Relaxed crystal structures

MnTaO4 (P2/c), relaxed in r2SCAN:
{"group": "P2/c", "cell": {"a": 4.618, "b": 5.489, "c": 5.158, "beta": 86.06}, "sites": [["Mn", "2e", 0, 0.1557, 0.25], ["Ta", "2f", 0.5, 0.6805, 0.25], ["O", "4g", 0.2369, 0.1033, 0.6077], ["O", "4g", 0.2715, 0.3872, 0.0848]]}

NiWO4 (P21/c), relaxed in r2SCAN:
{"group": "P2_1/c", "cell": {"a": 5.505, "b": 4.672, "c": 5.531, "beta": 114.47}, "sites": [["Ni", "2a", 0, 0, 0], ["W", "2d", 0.5, 0, 0.5], ["O", "4e", 0.1751, 0.191, 0.375], ["O", "4e", 0.3616, 0.7113, 0.6709]]}
